Relaxed surfaces of Li10NaCa4NbSi4S20 (I-42m)

Miller indices refer to the conventional cell with roughly a = 6.5 Å, c = 37.5 Å. A slab's termination, or an adsorbate's site, needn't be the most stable one. Unless it was free, the lattice is the bulk crystal's, which may come from another functional.

A (001) slab (4 Ca, 10 Li, 1 Na, 1 Nb, 20 S and 4 Si atoms), relaxed in r2SCAN+rVV10 with the first 24 atoms held:
40
Lattice="6.4026 0 0 0 6.4026 0 0 0 34.1191" pbc="T T F"
S 5.162 1.24 11.925
S 1.24 5.162 11.925
Si 0 0 13.125
Ca 3.201 3.201 13.106
S 1.242 1.242 14.317
S 5.16 5.16 14.317
Li 3.201 0 14.975
Li 0 3.201 14.975
S 4.444 1.959 15.633
S 1.959 4.444 15.633
Ca 0 0 16.844
Si 3.201 3.201 16.825
S 1.961 1.961 18.025
S 4.442 4.442 18.025
Li 3.201 0 18.73
Li 0 3.201 18.73
S 5.161 1.241 19.39
S 1.241 5.161 19.39
Ca 3.201 3.201 20.49
Si 0 0 20.601
S 1.282 1.282 21.725
S 5.121 5.121 21.725
Li 3.201 0 22.44
Li 0 3.201 22.44
Li 3.201 0 7.672
S 4.503 1.876 8.13
S 1.9 4.526 8.13
Si 3.201 3.201 9.19
Ca 0 0 9.648
S 1.974 1.973 10.473
S 4.429 4.43 10.473
Li 3.201 0 11.15
Li 0 3.201 11.065
S 4.482 1.844 23.329
S 1.921 4.558 23.329
Na 0 0 24.233
Nb 3.201 3.201 24.687
Li 3.201 0 25.441
S 1.847 1.858 25.895
S 4.555 4.544 25.895

A (100) slab (16 Ca, 40 Li, 4 Na, 4 Nb, 80 S and 16 Si atoms), relaxed in r2SCAN+rVV10 with the first 60 atoms held:
160
Lattice="6.4026 0 0 0 38.1981 0 0 0 27.2376" pbc="T T F"
Na 3.201 0 12.018
Li 0 2.085 12.018
Si 3.201 3.923 12.018
Li 0 5.795 12.018
Ca 3.201 7.68 12.018
Li 0 9.55 12.018
Si 3.201 11.4 12.018
Li 0 13.304 12.018
Ca 3.201 15.065 12.018
Li 0 17.015 12.018
Nb 3.201 19.099 12.018
Li 0 21.184 12.018
Ca 3.201 23.133 12.018
Li 0 24.894 12.018
Si 3.201 26.799 12.018
Li 0 28.649 12.018
Ca 3.201 30.518 12.018
Li 0 32.403 12.018
Si 3.201 34.275 12.018
Li 0 36.114 12.018
S 1.92 2.8 13.3
S 4.443 5.134 13.26
S 1.959 10.207 13.26
S 4.442 12.599 13.258
S 1.895 17.774 13.325
S 4.508 20.424 13.325
S 1.961 25.599 13.258
S 4.444 27.991 13.26
S 1.96 33.064 13.26
S 4.483 35.398 13.3
S 5.096 1.325 13.913
S 5.121 16.299 13.938
S 1.282 21.899 13.938
S 1.307 36.873 13.913
S 1.24 6.5 13.979
S 5.16 8.892 13.977
S 1.241 13.965 13.978
S 5.161 24.234 13.978
S 1.242 29.307 13.977
S 5.162 31.698 13.979
Nb 0 0 15.219
Li 3.201 2.085 15.219
Ca 0 4.034 15.219
Li 3.201 5.795 15.219
Si 0 7.699 15.219
Li 3.201 9.55 15.219
Ca 0 11.419 15.219
Li 3.201 13.304 15.219
Si 0 15.176 15.219
Li 3.201 17.015 15.219
Na 0 19.099 15.219
Li 3.201 21.184 15.219
Si 0 23.022 15.219
Li 3.201 24.894 15.219
Ca 0 26.779 15.219
Li 3.201 28.649 15.219
Si 0 30.499 15.219
Li 3.201 32.403 15.219
Ca 0 34.164 15.219
Li 3.201 36.114 15.219
S 5.46 1.713 7.388
S 0.882 6.25 7.428
S 5.52 31.949 7.428
S 0.943 36.486 7.388
S 5.426 9.262 7.493
S 0.941 13.602 7.502
S 5.48 16.591 7.518
S 0.923 21.607 7.518
S 5.461 24.596 7.502
S 0.977 28.936 7.493
Nb 0 0 8.554
Si 6.349 7.738 8.597
Si 0.015 15.119 8.647
Na 0 19.099 8.61
Si 6.388 23.079 8.647
Si 0.053 30.46 8.597
Li 3.488 9.325 8.829
Li 3.541 16.746 8.806
Li 2.862 21.452 8.806
Li 2.914 28.873 8.829
Ca 6.256 4.194 8.939
Li 2.7 6.426 8.938
Li 3.703 31.772 8.938
Ca 0.146 34.004 8.939
Ca 6.353 11.504 9.001
Li 2.77 13.889 8.966
Li 3.632 24.309 8.966
Ca 0.05 26.694 9.001
Li 3.723 1.447 9.057
Li 2.68 36.751 9.057
S 1.542 0.972 9.938
S 4.978 6.636 9.893
S 1.397 8.708 9.902
S 5.006 29.49 9.902
S 1.425 31.562 9.893
S 4.861 37.226 9.938
S 5.042 14.048 9.979
S 1.497 16.067 9.964
S 4.906 22.131 9.964
S 1.36 24.15 9.979
S 4.56 17.818 10.729
S 1.843 20.381 10.729
S 4.536 2.842 10.756
S 1.91 5.077 10.767
S 4.463 10.2 10.81
S 1.931 12.571 10.813
S 4.471 25.627 10.813
S 1.94 27.998 10.81
S 4.492 33.121 10.767
S 1.867 35.356 10.756
S 5.133 6.528 16.424
S 1.262 8.899 16.428
S 5.141 29.299 16.428
S 1.27 31.67 16.424
S 1.358 1.282 16.509
S 5.112 14.022 16.47
S 1.334 16.257 16.482
S 5.068 21.941 16.482
S 1.291 24.176 16.47
S 5.044 36.917 16.509
S 4.698 3.032 17.274
S 1.841 5.051 17.259
S 4.598 10.391 17.335
S 1.777 12.463 17.345
S 4.743 18.127 17.3
S 1.659 20.071 17.3
S 4.626 25.735 17.345
S 1.804 27.807 17.335
S 4.562 33.147 17.259
S 1.705 35.167 17.274
Ca 3.152 7.595 18.236
Li 0.521 17.652 18.181
Li 5.881 20.546 18.181
Ca 3.251 30.603 18.236
Li 5.972 5.21 18.272
Li 5.901 12.673 18.299
Ca 3.055 14.905 18.298
Ca 3.348 23.293 18.298
Li 0.502 25.525 18.299
Li 0.431 32.988 18.272
Li 0.339 2.353 18.432
Li 0.287 9.774 18.409
Li 6.116 28.424 18.409
Li 6.063 35.845 18.432
Na 3.201 0 18.627
Si 3.216 3.98 18.59
Si 3.148 11.361 18.641
Si 3.255 26.837 18.641
Si 3.186 34.218 18.59
Nb 3.201 19.099 18.683
S 2.278 2.508 19.72
S 4.142 5.497 19.735
S 2.225 9.837 19.745
S 4.178 28.362 19.745
S 2.26 32.701 19.735
S 4.124 35.69 19.72
S 4.083 12.849 19.809
S 2.259 17.387 19.85
S 4.144 20.812 19.85
S 2.319 25.349 19.809

A (001) slab (4 Ca, 10 Li, 1 Na, 1 Nb, 20 S and 4 Si atoms), relaxed in r2SCAN+rVV10:
40
Lattice="6.4026 0 0 0 6.4026 0 0 0 34.1191" pbc="T T F"
Li 0 3.201 7.66
S 5.095 1.325 8.099
S 1.308 5.078 8.099
Si 0 0 9.145
Ca 3.201 3.201 9.651
S 1.225 1.23 10.434
S 5.178 5.172 10.434
Li 3.201 0 11.075
Li 0 3.201 11.181
S 4.439 1.952 11.939
S 1.963 4.45 11.939
Ca 0 0 12.938
Si 3.201 3.201 13.158
S 1.905 1.914 14.247
S 4.498 4.489 14.247
Li 3.201 0 14.964
Li 0 3.201 14.985
S 5.091 1.309 15.74
S 1.312 5.094 15.74
Nb 0 0 17.06
Na 3.201 3.201 17.06
S 1.312 1.309 18.379
S 5.091 5.094 18.379
Li 0 3.201 19.134
Li 3.201 0 19.156
S 4.498 1.914 19.872
S 1.905 4.489 19.872
Si 3.201 3.201 20.961
Ca 0 0 21.181
S 1.963 1.952 22.18
S 4.439 4.45 22.18
Li 0 3.201 22.938
Li 3.201 0 23.044
S 5.178 1.23 23.685
S 1.225 5.172 23.685
Ca 3.201 3.201 24.468
Si 0 0 24.974
S 1.308 1.325 26.02
S 5.095 5.078 26.02
Li 0 3.201 26.459

A (001) slab (8 Ca, 20 Li, 2 Na, 2 Nb, 40 S and 8 Si atoms), relaxed in r2SCAN+rVV10 with the first 44 atoms held:
80
Lattice="6.4026 0 0 0 6.4026 0 0 0 53.2181" pbc="T T F"
Ca 0 0 16.844
Si 3.201 3.201 16.825
S 1.961 1.961 18.025
S 4.442 4.442 18.025
Li 3.201 0 18.73
Li 0 3.201 18.73
S 5.161 1.241 19.39
S 1.241 5.161 19.39
Ca 3.201 3.201 20.49
Si 0 0 20.601
S 1.282 1.282 21.725
S 5.121 5.121 21.725
Li 3.201 0 22.44
Li 0 3.201 22.44
S 4.508 1.895 23.2
S 1.895 4.508 23.2
Na 0 0 24.525
Nb 3.201 3.201 24.525
S 1.895 1.895 25.849
S 4.508 4.508 25.849
Li 3.201 0 26.609
Li 0 3.201 26.609
S 5.121 1.282 27.324
S 1.282 5.121 27.324
Si 0 0 28.448
Ca 3.201 3.201 28.559
S 1.241 1.241 29.659
S 5.161 5.161 29.659
Li 3.201 0 30.32
Li 0 3.201 30.32
S 4.442 1.961 31.024
S 1.961 4.442 31.024
Ca 0 0 32.205
Si 3.201 3.201 32.224
S 1.959 1.959 33.416
S 4.444 4.444 33.416
Li 3.201 0 34.074
Li 0 3.201 34.074
S 5.16 1.242 34.732
S 1.242 5.16 34.732
Si 0 0 35.924
Ca 3.201 3.201 35.943
S 1.24 1.24 37.124
S 5.162 5.162 37.124
Li 3.201 0 7.69
S 4.506 1.878 8.139
S 1.897 4.525 8.139
Si 3.201 3.201 9.195
Ca 0 0 9.668
S 1.976 1.971 10.48
S 4.427 4.432 10.48
Li 0 3.201 11.074
Li 3.201 0 11.176
S 5.165 1.249 11.946
S 1.238 5.154 11.946
Si 0 0 13.148
Ca 3.201 3.201 13.068
S 1.251 1.243 14.321
S 5.152 5.159 14.321
Li 3.201 0 14.988
Li 0 3.201 14.964
S 4.445 1.961 15.632
S 1.958 4.442 15.632
Li 0 3.201 37.736
Li 3.201 0 37.925
S 4.48 1.99 38.494
S 1.923 4.413 38.494
Ca 0 0 39.593
Si 3.201 3.201 39.699
S 1.967 1.862 40.81
S 4.435 4.541 40.81
Li 0 3.201 41.222
Li 3.201 0 41.882
S 5.173 1.425 42.403
S 1.229 4.978 42.403
Na 3.201 3.201 43.348
Nb 0 0 43.755
Li 0 3.201 44.134
S 1.354 1.356 44.936
S 5.048 5.047 44.936
